Relaxed structures from a DFT study of N on C's site at the Si core of the basal 30° Shockley partial in SiC (P63mc)

They can include metastable forms and reference structures, such as a clean host or a free molecule. Learned potentials proposed many of the starting structures, and made any amorphous part.

The defect in the dipole's cell (C447NSi448, charge +1), relaxed in r2SCAN:
896
Lattice="19.1785 -20.1684 -0.681 18.2296 20.1684 0.7312 0 0 12.3107" pbc="T T T"
Si 11.868 0.265 0.046
Si 20.814 -2.198 0.133
Si 26.157 -2.118 0.133
C 15.396 -0.33 0.087
C 17.269 -17.957 0.192
Si 20.835 -17.332 0.196
C 20.887 -15.441 0.249
C 20.897 -5.353 0.243
Si 19.103 -4.729 0.229
C 19.053 -2.834 0.159
C 24.43 -2.802 0.191
Si 15.491 -2.219 0.193
C 15.552 -15.435 0.285
Si 19.114 -14.808 0.26
C 19.141 -12.913 0.291
C 24.502 -12.925 0.315
Si 15.585 -12.288 0.325
Si 20.925 -12.29 0.292
C 15.592 -10.404 0.325
C 20.932 -10.397 0.303
Si 17.369 -9.772 0.302
Si 22.713 -9.764 0.325
C 17.362 -7.879 0.285
C 22.706 -7.86 0.319
Si 15.582 -7.261 0.299
Si 20.916 -7.245 0.285
C 15.563 -5.375 0.272
Si 13.781 -4.756 0.312
Si 24.467 -4.702 0.282
C 13.743 -2.862 0.276
Si 10.25 -2.318 0.337
C 13.805 -12.904 0.364
C 10.257 -10.391 0.427
C 26.288 -10.401 0.386
Si 12.037 -9.774 0.376
C 12.033 -7.892 0.356
Si 10.253 -7.285 0.417
Si 26.287 -7.214 0.399
C 10.249 -5.413 0.421
C 26.286 -5.275 0.372
Si 28.071 -9.771 0.453
C 28.067 -7.852 0.48
Si 8.479 -4.784 0.496
Si 29.895 -4.705 0.541
C 8.486 -2.906 0.535
C 31.668 -5.349 0.599
C 29.912 -2.804 0.614
Si 8.666 0.248 0.592
C 3.219 -2.845 0.666
Si 4.998 -2.221 0.65
Si 31.754 -2.188 0.696
C 5.073 -0.327 0.749
C 31.877 -0.298 0.837
Si 3.325 0.313 0.777
Si 35.422 0.322 0.838
Si 30.145 0.345 0.904
C 3.425 2.203 0.874
Si 7.05 2.787 0.938
C 8.847 2.115 0.989
C 30.2 2.238 1.026
Si 33.741 2.847 0.961
C 7.09 4.686 0.997
Si 5.303 5.338 0.965
Si 7.112 7.859 1.042
Si 28.481 2.976 1.14
Si 10.698 5.296 1.123
Si 32.018 5.375 1.069
C 10.69 7.213 1.125
C 28.49 4.827 1.162
Si 26.71 5.423 1.239
C 26.708 7.297 1.231
Si 12.473 7.852 1.207
Si 28.488 7.906 1.172
C 12.464 9.755 1.217
Si 24.926 10.4 1.227
C 24.928 12.28 1.223
Si 12.473 12.921 1.249
C 25.001 2.248 1.313
C 12.498 4.684 1.259
C 23.183 4.752 1.321
Si 16.077 5.35 1.328
Si 21.404 5.373 1.342
C 16.053 7.246 1.284
C 21.384 7.264 1.309
Si 17.828 7.876 1.304
Si 23.154 7.898 1.284
C 17.818 9.765 1.293
C 23.149 9.776 1.265
Si 14.249 10.389 1.262
Si 19.597 10.399 1.292
C 14.251 12.292 1.283
C 19.603 12.292 1.3
Si 17.828 12.915 1.309
Si 23.158 12.909 1.27
C 17.851 14.805 1.34
C 23.173 14.792 1.301
Si 16.081 15.438 1.34
Si 21.41 15.431 1.337
Si 25.067 0.355 1.435
C 14.341 2.19 1.422
C 19.707 2.216 1.427
Si 12.524 2.786 1.354
Si 17.917 2.838 1.426
Si 23.222 2.866 1.37
C 17.866 4.726 1.358
C 16.13 17.334 1.401
Si 17.923 17.964 1.418
C 23.343 -0.298 1.525
Si 19.805 0.322 1.534
C 18.001 19.859 1.496
C 18.06 -0.322 1.574
Si 14.452 0.298 1.6
C 19.931 -17.959 1.72
Si 18.168 -17.328 1.739
C 16.395 -2.846 1.732
C 21.732 -2.823 1.695
Si 18.149 -2.209 1.686
Si 23.492 -2.176 1.692
C 12.663 -0.351 1.694
C 18.215 -15.439 1.793
Si 16.447 -14.805 1.824
Si 21.793 -14.815 1.798
C 21.819 -12.915 1.829
Si 18.252 -12.29 1.835
C 18.26 -10.401 1.84
Si 20.038 -9.768 1.839
C 14.695 -7.881 1.847
C 20.031 -7.871 1.825
Si 18.246 -7.253 1.817
C 18.226 -5.365 1.78
C 23.581 -5.334 1.821
Si 16.44 -4.739 1.793
Si 21.777 -4.72 1.776
Si 12.828 -2.234 1.808
C 16.471 -12.913 1.855
Si 12.924 -12.274 1.913
Si 23.606 -12.295 1.851
C 12.928 -10.398 1.906
C 23.61 -10.395 1.87
Si 14.702 -9.771 1.867
Si 25.393 -9.763 1.916
C 25.388 -7.845 1.923
Si 12.913 -7.266 1.883
Si 23.594 -7.234 1.863
C 12.894 -5.379 1.867
Si 11.113 -4.758 1.944
Si 27.192 -4.683 1.919
N 27.212 -2.752 1.869
Si 9.364 -9.774 1.974
C 9.362 -7.899 1.962
Si 7.589 -7.276 2.022
Si 28.964 -7.229 2.037
C 7.597 -5.401 2.045
C 11.067 -2.832 1.951
C 28.969 -5.302 2.055
Si 5.838 -4.75 2.105
Si 7.665 -2.259 2.117
Si 32.583 -4.724 2.162
C 5.875 -2.856 2.164
C 32.629 -2.826 2.23
Si 2.348 -2.208 2.216
Si 29.09 -2.16 2.165
C 7.826 -0.367 2.195
Si 34.434 -2.2 2.267
C 2.418 -0.313 2.294
Si 0.667 0.319 2.316
Si 6.025 0.287 2.277
Si 27.634 0.558 2.339
C 29.261 -0.309 2.449
C 34.519 -0.306 2.366
Si 32.764 0.332 2.402
C 6.125 2.175 2.445
Si 4.344 2.82 2.43
C 32.844 2.219 2.495
C 4.394 4.714 2.488
Si 9.781 2.727 2.62
Si 31.094 2.862 2.566
C 9.791 4.646 2.626
C 31.124 4.749 2.614
Si 8.001 5.309 2.56
C 8.008 7.223 2.586
C 27.621 2.368 2.704
Si 29.371 5.42 2.693
C 29.377 7.295 2.703
Si 9.793 7.848 2.654
C 9.787 9.757 2.681
Si 11.569 10.391 2.747
Si 25.853 2.921 2.822
C 25.828 4.789 2.796
Si 13.395 5.329 2.8
Si 24.054 5.398 2.844
C 13.375 7.231 2.761
C 18.721 7.255 2.85
C 24.043 7.281 2.82
Si 15.155 7.865 2.811
Si 20.494 7.884 2.846
Si 25.817 7.905 2.776
C 15.144 9.759 2.807
C 20.486 9.77 2.83
C 25.815 9.777 2.758
Si 16.926 10.394 2.829
Si 22.262 10.403 2.809
C 11.567 12.305 2.774
C 16.931 12.291 2.843
C 22.267 12.29 2.811
Si 15.153 12.914 2.832
Si 20.495 12.915 2.839
C 11.607 2.136 2.896
C 22.357 2.228 2.928
Si 15.239 2.824 2.95
C 15.191 4.714 2.867
C 20.528 4.735 2.892
Si 18.745 5.361 2.889
C 15.176 14.808 2.863
C 20.516 14.801 2.87
Si 18.749 15.436 2.888
C 18.793 17.33 2.946
C 26.068 -0.272 2.971
Si 22.443 0.337 3.045
C 17.039 2.206 2.974
Si 20.575 2.849 2.951
C 15.405 -0.334 3.131
C 20.7 -0.312 3.091
Si 17.149 0.311 3.088
C 19.052 -2.834 3.239
C 24.468 -2.792 3.249
Si 20.812 -2.198 3.213
C 17.269 -17.957 3.269
Si 20.837 -17.333 3.271
C 20.888 -15.442 3.327
Si 19.114 -14.809 3.337
C 15.564 -5.376 3.346
C 20.896 -5.354 3.322
Si 19.102 -4.729 3.309
C 13.743 -2.867 3.333
Si 15.491 -2.222 3.258
Si 26.239 -2.123 3.292
Si 11.792 0.255 3.295
C 15.553 -15.434 3.362
C 13.806 -12.904 3.441
C 19.141 -12.913 3.369
C 24.499 -12.922 3.392
Si 15.585 -12.288 3.401
Si 20.925 -12.29 3.369
C 15.593 -10.404 3.4
C 20.932 -10.398 3.381
Si 17.369 -9.772 3.379
Si 22.713 -9.765 3.403
C 12.033 -7.893 3.434
C 17.362 -7.879 3.361
C 22.705 -7.862 3.397
Si 15.582 -7.261 3.376
Si 20.916 -7.246 3.363
C 26.284 -5.29 3.438
Si 13.782 -4.758 3.384
Si 24.473 -4.696 3.357
C 10.256 -10.389 3.505
C 26.288 -10.402 3.464
Si 12.037 -9.774 3.452
Si 28.071 -9.771 3.53
Si 10.252 -7.286 3.486
Si 26.286 -7.219 3.472
C 10.248 -5.416 3.492
C 28.067 -7.853 3.557
Si 8.476 -4.79 3.585
Si 29.9 -4.707 3.637
C 8.474 -2.917 3.646
Si 10.229 -2.316 3.598
C 31.672 -5.351 3.677
C 3.219 -2.844 3.738
C 29.933 -2.809 3.702
Si 4.999 -2.221 3.72
Si 31.758 -2.185 3.778
C 5.082 -0.326 3.792
Si 3.329 0.312 3.834
Si 8.593 0.262 3.841
C 31.855 -0.294 3.931
Si 35.424 0.322 3.916
C 3.427 2.202 3.948
Si 30.1 0.352 4.009
Si 7.036 2.803 4.023
Si 33.741 2.847 4.038
Si 5.3 5.343 4.043
C 8.812 2.139 4.086
C 30.203 2.236 4.107
C 7.082 4.696 4.076
Si 32.019 5.375 4.146
Si 7.111 7.859 4.119
C 10.218 -0.506 4.16
Si 28.476 2.93 4.229
C 28.486 4.802 4.243
Si 10.7 5.296 4.197
C 10.69 7.213 4.201
Si 28.487 7.908 4.25
C 12.503 4.689 4.33
Si 26.712 5.416 4.317
C 26.709 7.294 4.308
Si 12.473 7.851 4.284
C 12.464 9.755 4.294
C 23.15 9.776 4.343
Si 14.249 10.388 4.34
Si 24.926 10.401 4.304
C 24.929 12.282 4.299
Si 12.474 12.92 4.329
Si 23.158 12.909 4.345
C 25.003 2.252 4.383
Si 12.537 2.796 4.425
Si 23.225 2.865 4.443
C 17.865 4.725 4.436
C 23.184 4.751 4.397
Si 16.076 5.348 4.406
Si 21.405 5.373 4.419
C 16.052 7.245 4.362
C 21.385 7.264 4.386
Si 17.828 7.876 4.382
Si 23.154 7.897 4.361
C 17.818 9.765 4.37
Si 19.597 10.399 4.37
C 14.252 12.291 4.36
C 19.603 12.292 4.378
Si 17.828 12.914 4.387
C 17.852 14.804 4.418
C 23.173 14.792 4.374
Si 16.082 15.437 4.418
Si 21.41 15.431 4.412
Si 25.115 0.363 4.493
C 14.358 2.191 4.494
C 19.705 2.215 4.505
Si 17.915 2.836 4.504
C 16.131 17.333 4.478
Si 17.923 17.964 4.495
C 23.367 -0.293 4.581
Si 19.796 0.321 4.613
C 18.002 19.859 4.574
C 18.042 -0.32 4.654
Si 14.537 0.297 4.662
C 19.933 -17.96 4.798
Si 18.168 -17.329 4.817
C 16.384 -2.842 4.811
C 21.741 -2.821 4.765
Si 18.142 -2.209 4.764
Si 23.51 -2.174 4.76
C 12.848 -0.367 4.751
C 18.216 -15.44 4.871
Si 16.447 -14.805 4.902
Si 21.789 -14.811 4.876
C 16.47 -12.912 4.932
C 21.817 -12.913 4.907
Si 18.252 -12.29 4.912
Si 23.606 -12.295 4.93
C 18.259 -10.401 4.918
C 23.61 -10.395 4.948
Si 14.707 -9.777 4.945
Si 20.038 -9.769 4.917
C 14.706 -7.894 4.925
C 20.03 -7.872 4.903
Si 18.245 -7.253 4.895
Si 23.596 -7.233 4.939
C 12.928 -5.419 4.944
C 18.223 -5.364 4.859
C 23.584 -5.334 4.894
Si 16.435 -4.738 4.871
Si 21.782 -4.718 4.852
C 27.203 -2.733 4.883
Si 12.874 -2.261 4.881
Si 12.924 -12.273 4.99
C 12.929 -10.397 4.984
Si 25.393 -9.762 4.993
C 9.365 -7.891 5.04
C 25.389 -7.844 5
Si 12.93 -7.286 4.961
Si 11.154 -4.837 5.018
Si 27.194 -4.664 4.991
C 11.168 -3.008 5.02
Si 9.365 -9.77 5.053
Si 7.588 -7.277 5.101
Si 28.967 -7.231 5.116
C 7.589 -5.405 5.125
C 28.974 -5.323 5.134
Si 5.828 -4.756 5.184
Si 32.586 -4.725 5.24
C 5.843 -2.869 5.243
Si 7.602 -2.251 5.199
Si 29.028 -2.144 5.234
C 32.635 -2.829 5.306
Si 2.355 -2.209 5.294
Si 34.436 -2.2 5.344
C 7.614 -0.357 5.296
C 2.437 -0.313 5.37
C 34.525 -0.306 5.44
Si 0.675 0.318 5.394
Si 5.928 0.303 5.369
C 29.161 -0.264 5.516
Si 32.775 0.333 5.471
C 6.101 2.189 5.525
Si 4.333 2.832 5.51
C 32.848 2.22 5.572
Si 31.098 2.864 5.64
C 4.388 4.721 5.566
Si 8.003 5.309 5.637
Si 9.8 2.74 5.687
C 9.797 4.653 5.703
C 31.126 4.75 5.69
C 8.008 7.223 5.664
Si 9.793 7.847 5.731
C 27.592 2.371 5.777
Si 29.372 5.423 5.762
C 13.374 7.229 5.839
C 29.377 7.297 5.777
C 9.787 9.756 5.759
C 25.816 9.779 5.835
Si 11.57 10.39 5.825
C 10.244 -0.515 5.899
Si 25.839 2.928 5.896
C 15.19 4.713 5.948
C 25.822 4.795 5.875
Si 13.393 5.325 5.88
Si 24.051 5.401 5.921
C 18.722 7.255 5.927
C 24.042 7.283 5.897
Si 15.154 7.864 5.889
Si 20.494 7.885 5.923
Si 25.817 7.905 5.853
C 15.143 9.758 5.885
C 20.486 9.77 5.907
Si 16.926 10.393 5.907
Si 22.262 10.403 5.887
C 11.569 12.3 5.852
C 16.931 12.29 5.92
C 22.268 12.292 5.888
Si 15.154 12.913 5.909
Si 20.496 12.915 5.917
C 15.178 14.806 5.941
C 20.517 14.802 5.948
C 25.951 -0.288 6.041
C 11.638 2.154 5.955
C 22.363 2.228 6.004
Si 15.235 2.823 6.03
Si 20.579 2.848 6.027
C 20.529 4.735 5.969
Si 18.746 5.361 5.966
Si 18.75 15.436 5.966
C 18.797 17.331 6.024
Si 22.457 0.336 6.111
Si 27.591 0.556 6.141
C 17.036 2.206 6.056
C 15.396 -0.33 6.242
C 20.71 -0.312 6.163
Si 11.868 0.265 6.202
Si 17.145 0.312 6.186
C 17.269 -17.957 6.347
C 19.055 -2.834 6.312
C 24.435 -2.801 6.338
Si 15.491 -2.219 6.348
Si 20.818 -2.199 6.286
Si 26.206 -2.136 6.349
Si 20.835 -17.332 6.351
C 15.552 -15.435 6.44
C 20.887 -15.441 6.405
Si 19.114 -14.809 6.415
C 19.141 -12.913 6.446
Si 20.925 -12.29 6.448
C 17.362 -7.879 6.44
Si 20.917 -7.245 6.44
C 15.563 -5.375 6.427
C 20.898 -5.353 6.398
Si 19.104 -4.729 6.384
Si 24.473 -4.698 6.436
C 13.743 -2.863 6.431
C 13.805 -12.904 6.519
C 24.501 -12.926 6.47
Si 15.585 -12.288 6.48
C 15.593 -10.404 6.481
C 20.932 -10.397 6.459
C 26.288 -10.402 6.541
Si 12.037 -9.774 6.531
Si 17.369 -9.772 6.458
Si 22.713 -9.764 6.48
C 12.033 -7.892 6.512
C 22.707 -7.86 6.474
Si 15.582 -7.261 6.454
C 26.282 -5.298 6.517
Si 13.781 -4.756 6.467
Si 10.249 -2.318 6.493
C 10.257 -10.391 6.582
Si 28.071 -9.771 6.608
C 28.067 -7.856 6.635
Si 10.253 -7.285 6.573
Si 26.286 -7.215 6.551
C 10.249 -5.413 6.577
Si 8.479 -4.784 6.651
Si 29.899 -4.702 6.704
C 8.486 -2.906 6.691
Si 8.666 0.248 6.747
C 31.673 -5.351 6.754
C 3.218 -2.844 6.822
C 29.94 -2.803 6.763
Si 4.997 -2.221 6.806
Si 31.756 -2.19 6.848
C 5.072 -0.327 6.904
Si 3.325 0.312 6.933
C 31.88 -0.297 6.992
Si 35.422 0.322 6.993
C 3.425 2.203 7.029
Si 30.146 0.347 7.067
C 8.847 2.115 7.145
Si 7.05 2.787 7.094
Si 33.741 2.847 7.116
Si 5.303 5.338 7.12
C 30.202 2.242 7.18
C 7.09 4.686 7.152
Si 32.018 5.375 7.224
Si 7.111 7.859 7.197
Si 28.482 2.975 7.296
C 28.49 4.827 7.317
Si 10.698 5.296 7.278
C 10.69 7.212 7.28
Si 28.488 7.906 7.327
C 12.498 4.684 7.414
Si 26.71 5.421 7.394
C 16.053 7.246 7.439
C 26.708 7.297 7.386
Si 12.473 7.851 7.362
Si 23.153 7.897 7.439
C 12.465 9.753 7.372
C 17.818 9.765 7.448
C 23.149 9.776 7.421
Si 14.249 10.388 7.418
Si 19.597 10.399 7.448
Si 24.926 10.4 7.382
C 14.253 12.29 7.438
C 24.928 12.28 7.378
Si 12.474 12.92 7.406
Si 23.158 12.909 7.425
C 25 2.251 7.467
Si 12.524 2.786 7.509
Si 23.223 2.866 7.524
C 17.866 4.726 7.513
C 23.183 4.752 7.476
Si 16.077 5.349 7.483
Si 21.404 5.373 7.497
C 21.384 7.264 7.464
Si 17.828 7.876 7.459
C 19.603 12.292 7.455
Si 17.828 12.914 7.464
C 17.852 14.805 7.495
C 23.173 14.792 7.456
Si 16.082 15.438 7.496
Si 21.41 15.431 7.493
Si 25.072 0.355 7.587
C 14.341 2.19 7.577
C 19.708 2.215 7.581
Si 17.918 2.837 7.581
C 16.13 17.334 7.557
Si 17.923 17.964 7.573
C 18.061 -0.322 7.729
C 23.344 -0.298 7.679
Si 19.806 0.321 7.688
C 18.001 19.859 7.651
C 21.732 -2.823 7.849
Si 18.15 -2.21 7.84
Si 23.498 -2.18 7.84
C 12.664 -0.351 7.849
Si 14.452 0.298 7.755
C 19.93 -17.959 7.876
Si 18.167 -17.328 7.895
C 18.215 -15.439 7.949
C 18.227 -5.364 7.936
Si 16.441 -4.739 7.948
Si 21.781 -4.718 7.931
C 16.396 -2.846 7.887
Si 16.447 -14.805 7.979
Si 21.793 -14.815 7.953
C 16.471 -12.913 8.01
C 21.819 -12.915 7.984
Si 18.252 -12.29 7.99
Si 23.606 -12.294 8.007
C 18.26 -10.401 7.995
C 23.61 -10.395 8.026
Si 14.702 -9.771 8.022
Si 20.038 -9.768 7.994
C 14.695 -7.881 8.002
C 20.031 -7.871 7.981
Si 12.913 -7.266 8.039
Si 18.247 -7.253 7.972
Si 23.597 -7.232 8.018
C 12.894 -5.379 8.022
C 23.583 -5.334 7.976
C 27.209 -2.722 7.972
Si 12.828 -2.234 7.963
Si 12.924 -12.274 8.069
C 12.928 -10.398 8.062
Si 9.364 -9.774 8.13
Si 25.393 -9.761 8.071
C 9.362 -7.899 8.117
C 25.388 -7.846 8.078
Si 11.113 -4.758 8.099
Si 27.194 -4.657 8.062
C 11.067 -2.832 8.106
Si 7.589 -7.276 8.177
Si 28.968 -7.228 8.191
C 7.597 -5.401 8.2
C 28.976 -5.319 8.209
Si 5.838 -4.75 8.261
Si 32.583 -4.723 8.317
C 5.875 -2.856 8.319
Si 7.665 -2.259 8.273
Si 29.055 -2.157 8.302
C 32.63 -2.826 8.386
Si 2.347 -2.208 8.372
Si 34.432 -2.2 8.423
C 7.826 -0.367 8.351
C 2.418 -0.313 8.449
Si 6.025 0.287 8.433
C 34.52 -0.306 8.521
Si 0.667 0.319 8.472
Si 27.637 0.553 8.501
C 29.274 -0.293 8.609
Si 32.765 0.331 8.557
C 6.125 2.175 8.6
Si 4.344 2.82 8.585
C 4.394 4.714 8.643
C 32.845 2.219 8.651
Si 31.095 2.864 8.72
Si 8.001 5.309 8.715
C 8.008 7.223 8.741
Si 9.781 2.727 8.775
C 9.791 4.646 8.781
C 31.125 4.75 8.769
Si 29.371 5.421 8.848
Si 9.793 7.848 8.809
C 9.787 9.756 8.836
C 27.62 2.369 8.859
C 13.375 7.231 8.916
C 29.376 7.296 8.858
Si 25.817 7.905 8.931
C 25.815 9.777 8.913
Si 11.57 10.39 8.902
C 11.569 12.3 8.929
Si 25.853 2.921 8.976
C 15.192 4.713 9.023
C 20.528 4.736 9.048
C 25.827 4.791 8.951
Si 13.395 5.328 8.955
Si 18.745 5.361 9.045
Si 24.054 5.398 8.998
C 18.721 7.255 9.005
C 24.043 7.281 8.975
Si 15.155 7.865 8.966
Si 20.493 7.885 9.001
C 15.144 9.759 8.963
C 20.486 9.77 8.985
Si 16.926 10.394 8.985
Si 22.262 10.403 8.964
C 16.931 12.291 8.998
C 22.267 12.29 8.966
Si 15.154 12.914 8.987
Si 20.495 12.915 8.995
C 15.177 14.807 9.019
C 20.515 14.801 9.026
Si 18.749 15.436 9.044
C 26.056 -0.246 9.143
C 11.607 2.136 9.051
C 17.039 2.206 9.13
C 22.358 2.23 9.083
Si 15.239 2.824 9.105
Si 20.576 2.849 9.106
C 18.793 17.33 9.102
C 20.701 -0.311 9.247
Si 17.15 0.311 9.243
Si 22.444 0.338 9.197
C 15.405 -0.334 9.286
C 17.269 -17.957 9.425
Si 20.836 -17.333 9.427
C 19.052 -2.834 9.394
C 24.448 -2.787 9.416
Si 15.492 -2.222 9.413
Si 20.812 -2.198 9.366
Si 26.227 -2.111 9.424
C 15.552 -15.434 9.518
C 20.888 -15.442 9.482
Si 19.114 -14.809 9.493
C 19.141 -12.913 9.524
C 24.499 -12.922 9.548
Si 20.925 -12.29 9.525
C 20.933 -10.397 9.536
Si 17.369 -9.772 9.535
C 17.363 -7.879 9.516
Si 15.582 -7.261 9.531
Si 20.917 -7.245 9.518
C 15.564 -5.376 9.501
C 20.898 -5.353 9.477
Si 13.783 -4.758 9.539
Si 19.103 -4.729 9.464
Si 24.478 -4.691 9.511
C 13.744 -2.867 9.488
Si 11.792 0.255 9.45
C 13.806 -12.904 9.597
Si 15.585 -12.288 9.556
C 15.593 -10.404 9.555
C 26.288 -10.401 9.62
Si 12.037 -9.774 9.607
Si 22.713 -9.764 9.558
C 12.033 -7.893 9.589
C 22.707 -7.861 9.553
Si 10.253 -7.286 9.641
Si 26.287 -7.213 9.626
C 10.248 -5.416 9.647
C 26.284 -5.296 9.595
C 10.256 -10.389 9.66
Si 28.071 -9.77 9.685
C 28.067 -7.855 9.711
Si 8.476 -4.79 9.74
C 31.671 -5.351 9.832
Si 29.896 -4.702 9.782
C 8.474 -2.917 9.801
Si 10.229 -2.316 9.753
C 3.219 -2.844 9.893
C 29.932 -2.804 9.854
Si 4.999 -2.221 9.875
Si 31.749 -2.185 9.931
C 5.082 -0.326 9.948
Si 3.329 0.312 9.99
Si 8.593 0.262 9.996
C 31.86 -0.293 10.088
Si 35.424 0.322 10.071
C 3.427 2.202 10.104
Si 30.106 0.357 10.156
C 8.812 2.139 10.241
Si 7.036 2.803 10.179
Si 33.741 2.847 10.194
C 7.082 4.696 10.231
Si 5.3 5.343 10.199
C 10.218 -0.506 10.315
C 30.205 2.241 10.264
Si 32.019 5.375 10.302
Si 7.111 7.86 10.275
Si 28.476 2.932 10.38
C 28.486 4.804 10.398
Si 10.7 5.296 10.352
C 10.69 7.212 10.356
Si 12.473 7.851 10.439
Si 28.487 7.908 10.405
C 24.999 2.261 10.543
C 12.503 4.689 10.485
Si 26.712 5.417 10.472
C 16.052 7.245 10.517
C 21.384 7.265 10.542
C 26.709 7.295 10.464
Si 17.828 7.876 10.537
Si 23.153 7.898 10.516
C 12.465 9.753 10.45
C 17.817 9.765 10.526
C 23.15 9.776 10.498
Si 14.249 10.388 10.495
Si 19.597 10.399 10.526
Si 24.926 10.401 10.459
C 14.252 12.291 10.516
C 19.603 12.292 10.533
C 24.929 12.282 10.455
Si 12.474 12.92 10.482
Si 17.828 12.915 10.542
Si 23.158 12.909 10.501
C 23.173 14.792 10.529
Si 25.109 0.377 10.642
C 14.358 2.191 10.649
Si 12.537 2.796 10.58
Si 23.222 2.869 10.6
C 17.865 4.725 10.591
C 23.182 4.753 10.553
Si 16.076 5.348 10.561
Si 21.404 5.374 10.574
C 17.851 14.805 10.574
Si 16.081 15.438 10.573
Si 21.41 15.431 10.568
C 16.129 17.333 10.635
C 23.365 -0.287 10.741
C 19.705 2.215 10.661
Si 17.914 2.836 10.66
Si 17.922 17.964 10.652
C 18.002 19.859 10.73
C 18.042 -0.32 10.81
Si 14.537 0.297 10.817
Si 19.795 0.321 10.768
C 21.735 -2.82 10.926
Si 18.142 -2.208 10.919
Si 23.495 -2.168 10.905
C 12.848 -0.366 10.906
C 19.933 -17.96 10.953
Si 18.168 -17.329 10.972
C 18.216 -15.44 11.027
Si 21.79 -14.811 11.032
Si 18.245 -7.253 11.05
C 18.223 -5.364 11.014
Si 16.435 -4.737 11.026
Si 21.781 -4.717 11.008
C 16.384 -2.842 10.966
Si 12.874 -2.261 11.036
Si 16.447 -14.805 11.057
C 16.47 -12.912 11.088
C 21.818 -12.912 11.062
Si 12.924 -12.273 11.146
Si 18.252 -12.29 11.068
Si 23.606 -12.294 11.085
C 12.929 -10.396 11.139
C 18.259 -10.401 11.073
C 23.611 -10.393 11.104
Si 14.707 -9.777 11.1
Si 20.038 -9.768 11.072
Si 25.394 -9.759 11.15
C 14.706 -7.893 11.08
C 20.03 -7.871 11.058
Si 12.93 -7.286 11.116
Si 23.596 -7.231 11.095
C 12.928 -5.418 11.1
C 23.585 -5.332 11.052
Si 27.194 -4.664 11.138
C 27.204 -2.735 11.073
Si 9.366 -9.77 11.208
C 9.365 -7.891 11.196
C 25.391 -7.839 11.159
Si 11.154 -4.837 11.173
C 11.168 -3.008 11.175
Si 7.588 -7.277 11.256
Si 28.967 -7.231 11.267
C 7.589 -5.405 11.281
C 28.973 -5.322 11.287
Si 5.828 -4.756 11.339
Si 32.583 -4.725 11.393
C 5.843 -2.869 11.398
Si 7.602 -2.251 11.354
Si 2.354 -2.208 11.449
Si 29.026 -2.14 11.377
C 32.627 -2.828 11.464
Si 34.432 -2.2 11.501
C 7.614 -0.357 11.451
C 2.437 -0.313 11.525
Si 0.675 0.318 11.549
Si 5.928 0.303 11.524
C 34.526 -0.306 11.596
Si 32.776 0.333 11.625
C 29.162 -0.261 11.668
C 6.101 2.189 11.681
C 32.848 2.22 11.729
Si 4.333 2.832 11.666
C 4.388 4.722 11.721
Si 9.8 2.74 11.842
Si 31.098 2.864 11.795
C 31.126 4.75 11.847
Si 8.003 5.31 11.792
C 8.008 7.223 11.819
C 27.591 2.375 11.93
C 9.797 4.653 11.858
Si 29.372 5.423 11.917
C 29.377 7.297 11.932
Si 9.793 7.847 11.887
C 9.787 9.757 11.914
C 25.821 4.798 12.031
Si 13.393 5.325 12.036
C 13.374 7.229 11.995
Si 15.154 7.864 12.044
Si 25.817 7.906 12.008
C 15.143 9.759 12.04
C 25.816 9.779 11.991
Si 11.57 10.39 11.979
Si 22.262 10.403 12.042
C 11.569 12.3 12.006
C 22.268 12.292 12.044
C 10.244 -0.515 12.055
C 11.638 2.154 12.111
Si 25.837 2.933 12.052
C 15.19 4.713 12.103
C 20.529 4.736 12.125
Si 18.746 5.361 12.122
Si 24.05 5.402 12.076
C 18.722 7.255 12.083
C 24.042 7.284 12.053
Si 20.494 7.885 12.079
C 20.486 9.77 12.063
Si 16.926 10.393 12.062
C 16.931 12.291 12.076
Si 15.153 12.914 12.064
Si 20.496 12.915 12.072
C 15.176 14.807 12.097
C 20.517 14.802 12.103
Si 18.75 15.436 12.122
C 25.953 -0.285 12.203
C 17.036 2.206 12.212
C 22.361 2.23 12.161
Si 15.235 2.823 12.185
Si 20.577 2.849 12.183
C 18.797 17.331 12.18
C 20.708 -0.311 12.32
Si 17.145 0.312 12.341
Si 22.453 0.339 12.267
Si 27.597 0.563 12.289
